Relaxed structures: Zr2Ta2NbFe

In Zr2Ta2NbFe, every Fe atom was replaced by Co, Ni or Ru. Each began in the structure of Zr2Ta2NbFe, and the atoms and the lattice relaxed within its symmetry.

Zr2Ta2NbFe (C2/m), relaxed in PBEsol (VASP):
{"group": "C2/m", "cell": {"a": 8.762, "b": 5.564, "c": 5.183, "beta": 120.75}, "sites": [["Fe", "2a", 0, 0, 0], ["Nb", "2c", 0, 0, 0.5], ["Ta", "4e", 0.25, 0.25, 0], ["Zr", "4i", 0.1251, 0.5, 0.3753]]}

Zr2Ta2NbCo (C2/m), relaxed in PBEsol (VASP):
{"group": "C2/m", "cell": {"a": 8.897, "b": 5.512, "c": 5.241, "beta": 122.17}, "sites": [["Co", "2a", 0, 0, 0], ["Nb", "2c", 0, 0, 0.5], ["Ta", "4e", 0.25, 0.25, 0], ["Zr", "4i", 0.1257, 0.5, 0.3748]]}

Zr2Ta2NbNi (C2/m), relaxed in PBEsol (VASP):
{"group": "C2/m", "cell": {"a": 9.18, "b": 5.424, "c": 5.343, "beta": 124.64}, "sites": [["Nb", "2c", 0, 0, 0.5], ["Ni", "2a", 0, 0, 0], ["Ta", "4e", 0.25, 0.25, 0], ["Zr", "4i", 0.1269, 0.5, 0.3732]]}

Zr2Ta2NbRu (C2/m), relaxed in PBEsol (VASP):
{"group": "C2/m", "cell": {"a": 9.066, "b": 5.56, "c": 5.306, "beta": 122.58}, "sites": [["Nb", "2c", 0, 0, 0.5], ["Ru", "2a", 0, 0, 0], ["Ta", "4e", 0.25, 0.25, 0], ["Zr", "4i", 0.1252, 0.5, 0.3751]]}
